Relaxed crystal structures

EuAu2In4 (Pnma), relaxed in r2SCAN:
{"group": "Pnma", "cell": {"a": 18.598, "b": 4.641, "c": 7.574}, "sites": [["Eu", "4c", 0.1429, 0.25, 0.033], ["Au", "4c", 0.2168, 0.25, 0.5396], ["Au", "4c", 0.4611, 0.25, 0.748], ["In", "4c", 0.0658, 0.25, 0.4827], ["In", "4c", 0.3114, 0.25, 0.2413], ["In", "4c", 0.3141, 0.25, 0.8338], ["In", "4c", 0.4649, 0.25, 0.3628]]}

Ti2Mo4In (Pnma), relaxed in r2SCAN:
{"group": "Pnma", "cell": {"a": 6.386, "b": 3.256, "c": 22.11}, "sites": [["Ti", "4c", 0.1153, 0.25, 0.2446], ["Ti", "4c", 0.1226, 0.25, 0.3898], ["In", "4c", 0.6125, 0.25, 0.3914], ["Mo", "4c", 0.123, 0.25, 0.533], ["Mo", "4c", 0.6424, 0.25, 0.5279], ["Mo", "4c", 0.1145, 0.25, 0.6816], ["Mo", "4c", 0.6538, 0.25, 0.6826]]}

Ti2Mo4Ga (Pnma), no spin, relaxed in r2SCAN:
{"group": "Pnma", "cell": {"a": 6.363, "b": 3.252, "c": 20.994}, "sites": [["Ti", "4c", 0.1191, 0.25, 0.2435], ["Ti", "4c", 0.1371, 0.25, 0.3904], ["Ga", "4c", 0.6015, 0.25, 0.3931], ["Mo", "4c", 0.1269, 0.25, 0.5381], ["Mo", "4c", 0.6341, 0.25, 0.5285], ["Mo", "4c", 0.1277, 0.25, 0.6731], ["Mo", "4c", 0.6338, 0.25, 0.6821]]}

Ti3Mo3Re (Pnma), relaxed in r2SCAN:
{"group": "Pnma", "cell": {"a": 6.292, "b": 3.133, "c": 21.99}, "sites": [["Ti", "4c", 0.1253, 0.25, 0.25], ["Ti", "4c", 0.1298, 0.25, 0.3904], ["Ti", "4c", 0.6205, 0.25, 0.3903], ["Mo", "4c", 0.1248, 0.25, 0.5326], ["Mo", "4c", 0.6251, 0.25, 0.533], ["Mo", "4c", 0.1248, 0.25, 0.6784], ["Re", "4c", 0.6248, 0.25, 0.6791]]}

Ti2TaMo3Ru (Pnma), relaxed in r2SCAN:
{"group": "Pnma", "cell": {"a": 6.294, "b": 3.144, "c": 22.096}, "sites": [["Ru", "4c", 0.1229, 0.25, 0.2501], ["Mo", "4c", 0.1179, 0.25, 0.3921], ["Mo", "4c", 0.6272, 0.25, 0.3923], ["Mo", "4c", 0.1243, 0.25, 0.5386], ["Ta", "4c", 0.6297, 0.25, 0.5388], ["Ti", "4c", 0.1272, 0.25, 0.6818], ["Ti", "4c", 0.6264, 0.25, 0.6815]]}

Ti2VMo3Os (Pnma), relaxed in r2SCAN:
{"group": "Pnma", "cell": {"a": 6.194, "b": 3.1, "c": 21.842}, "sites": [["Os", "4c", 0.1201, 0.25, 0.25], ["Mo", "4c", 0.1227, 0.25, 0.3953], ["Mo", "4c", 0.6186, 0.25, 0.3962], ["Mo", "4c", 0.129, 0.25, 0.5363], ["V", "4c", 0.6258, 0.25, 0.5369], ["Ti", "4c", 0.1299, 0.25, 0.6802], ["Ti", "4c", 0.6296, 0.25, 0.6799]]}

Nb3Mo3Tc (Pnma), relaxed in r2SCAN:
{"group": "Pnma", "cell": {"a": 6.389, "b": 3.194, "c": 22.43}, "sites": [["Tc", "4c", 0.124, 0.25, 0.2501], ["Mo", "4c", 0.1208, 0.25, 0.3941], ["Mo", "4c", 0.6271, 0.25, 0.3938], ["Mo", "4c", 0.1232, 0.25, 0.5374], ["Nb", "4c", 0.6281, 0.25, 0.5377], ["Nb", "4c", 0.1261, 0.25, 0.6789], ["Nb", "4c", 0.6256, 0.25, 0.68]]}

TiNb2Mo2Tc2 (I4/mmm), relaxed in r2SCAN:
{"group": "I4/mmm", "cell": {"a": 3.161, "c": 22.204}, "sites": [["Ti", "2a", 0, 0, 0], ["Tc", "4e", 0.5, 0.5, 0.0706], ["Nb", "4e", 0, 0, 0.1391], ["Mo", "4e", 0.5, 0.5, 0.2164]]}

TiNb2WMoTc2 (Pnma), relaxed in r2SCAN:
{"group": "Pnma", "cell": {"a": 6.324, "b": 3.163, "c": 22.217}, "sites": [["Ti", "4c", 0.125, 0.25, 0.25], ["Nb", "4c", 0.1246, 0.25, 0.3889], ["Nb", "4c", 0.6254, 0.25, 0.3891], ["Mo", "4c", 0.1245, 0.25, 0.5339], ["W", "4c", 0.6255, 0.25, 0.5336], ["Tc", "4c", 0.1251, 0.25, 0.6798], ["Tc", "4c", 0.6249, 0.25, 0.6794]]}

Ti2NbMo2ReRu (Pnma), relaxed in r2SCAN:
{"group": "Pnma", "cell": {"a": 6.264, "b": 3.134, "c": 22.058}, "sites": [["Ti", "4c", 0.1225, 0.25, 0.2505], ["Ti", "4c", 0.1233, 0.25, 0.3889], ["Nb", "4c", 0.6242, 0.25, 0.3898], ["Mo", "4c", 0.1239, 0.25, 0.5333], ["Mo", "4c", 0.6263, 0.25, 0.534], ["Re", "4c", 0.1267, 0.25, 0.6795], ["Ru", "4c", 0.6287, 0.25, 0.68]]}

TiTaNbMo2Tc2 (Pnma), relaxed in r2SCAN:
{"group": "Pnma", "cell": {"a": 6.317, "b": 3.159, "c": 22.19}, "sites": [["Ti", "4c", 0.125, 0.25, 0.2497], ["Nb", "4c", 0.125, 0.25, 0.389], ["Ta", "4c", 0.625, 0.25, 0.3891], ["Mo", "4c", 0.1249, 0.25, 0.5337], ["Mo", "4c", 0.6251, 0.25, 0.5335], ["Tc", "4c", 0.1249, 0.25, 0.6795], ["Tc", "4c", 0.6251, 0.25, 0.6794]]}

Ru4Al2Si (Pnma), relaxed in r2SCAN:
{"group": "Pnma", "cell": {"a": 5.129, "b": 4.18, "c": 17.136}, "sites": [["Ru", "4c", 0.8301, 0.25, 0.2614], ["Ru", "4c", 0.4958, 0.25, 0.389], ["Ru", "4c", 0.1736, 0.25, 0.5387], ["Ru", "4c", 0.8355, 0.25, 0.6831], ["Al", "4c", 0.0053, 0.25, 0.398], ["Al", "4c", 0.6719, 0.25, 0.5347], ["Si", "4c", 0.3463, 0.25, 0.6715]]}

Ti2TaMo2Ru2 (Pnma), relaxed in r2SCAN:
{"group": "Pnma", "cell": {"a": 6.234, "b": 3.119, "c": 22.063}, "sites": [["Ti", "4c", 0.1247, 0.25, 0.2503], ["Ti", "4c", 0.1249, 0.25, 0.3898], ["Ta", "4c", 0.6247, 0.25, 0.3903], ["Mo", "4c", 0.1233, 0.25, 0.5341], ["Mo", "4c", 0.6266, 0.25, 0.5342], ["Ru", "4c", 0.1243, 0.25, 0.6807], ["Ru", "4c", 0.6263, 0.25, 0.6807]]}

TiTaNbMo2Tc2 (Cmmm), relaxed in r2SCAN:
{"group": "Cmmm", "cell": {"a": 4.463, "b": 22.233, "c": 4.464}, "sites": [["Ta", "2a", 0, 0, 0], ["Ta", "2c", 0.5, 0, 0.5], ["Tc", "4i", 0, 0.4286, 0], ["Tc", "4j", 0, 0.0714, 0.5], ["Ti", "4i", 0, 0.1403, 0], ["Nb", "4j", 0, 0.3587, 0.5], ["Mo", "4i", 0, 0.2832, 0], ["Mo", "4j", 0, 0.2165, 0.5]]}

TiTaNbMo2Tc2 (R3m), relaxed in r2SCAN:
{"group": "R3m", "cell": {"a": 4.436, "c": 19.567}, "sites": [["Ti", "3a", 0, 0, 0], ["Mo", "3a", 0, 0, 0.1458], ["Tc", "3a", 0, 0, 0.2843], ["Ta", "3a", 0, 0, 0.4242], ["Nb", "3a", 0, 0, 0.5745], ["Tc", "3a", 0, 0, 0.7146], ["Mo", "3a", 0, 0, 0.8533]]}
